Relaxed surfaces of CaBe2Pt2 (I4/mmm)

Miller indices refer to the conventional cell with roughly a = 3.9 Å, c = 10.5 Å. A slab's termination, or an adsorbate's site, needn't be the most stable one. Unless it was free, the lattice is the bulk crystal's, which may come from another functional.

A (103) slab (12 Be, 6 Ca and 12 Pt atoms), relaxed in r2SCAN:
30
Lattice="3.9366 0 0 -1.9683 7.7694 0 0 0 29.091" pbc="T T F"
Pt -0.003 7.098 7.868
Be 1.964 1.532 7.994
Ca 1.965 4.792 8.219
Pt -0.003 2.429 8.679
Be -0.003 0.146 8.751
Be -0.003 6.65 10.03
Pt -0.003 4.368 10.625
Ca 1.966 2.006 10.895
Pt 1.966 7.509 11.053
Be 1.966 5.32 11.208
Be -0.002 3.462 12.74
Pt 0 1.258 13.335
Ca -0.001 6.666 13.264
Pt 1.966 4.4 13.363
Be 1.968 2.227 13.763
Be 0 0.137 15.328
Pt 1.97 5.734 15.728
Pt 1.969 1.107 15.756
Ca 0.001 3.468 15.827
Be 0.002 6.672 16.351
Be 1.97 4.814 17.883
Pt 1.971 2.625 18.038
Ca 0.003 0.358 18.196
Pt 0.003 5.766 18.466
Be 0.003 3.484 19.061
Be 1.972 2.218 20.34
Pt 0.003 7.704 20.412
Ca 1.971 5.341 20.872
Be 0.004 0.832 21.097
Pt 0.003 3.035 21.223

A (001) slab (12 Be, 6 Ca and 12 Pt atoms), relaxed in r2SCAN with the first 12 atoms held:
30
Lattice="5.5672 0 0 0 5.5672 0 0 0 30.1676" pbc="T T F"
Ca 2.784 0 12.559
Ca 0 2.784 12.559
Pt 0 0 13.912
Pt 2.784 2.784 13.912
Be 1.392 1.392 15.084
Be 4.175 1.392 15.084
Be 1.392 4.175 15.084
Be 4.175 4.175 15.084
Pt 2.784 0 16.256
Pt 0 2.784 16.256
Ca 0 0 17.608
Ca 2.784 2.784 17.608
Ca 0 0 7.802
Pt 2.784 0 8.909
Pt 0 2.784 8.884
Be 1.487 1.497 9.998
Be 4.081 1.497 9.998
Be 1.487 4.071 9.998
Be 4.081 4.071 9.998
Pt 0 0 11.096
Pt 2.784 2.784 11.316
Pt 2.784 0 18.851
Pt 0 2.784 19.072
Be 1.487 1.287 20.17
Be 4.081 1.287 20.17
Be 1.487 4.28 20.17
Be 4.081 4.28 20.17
Pt 0 0 21.284
Pt 2.784 2.784 21.259
Ca 0 2.784 22.365
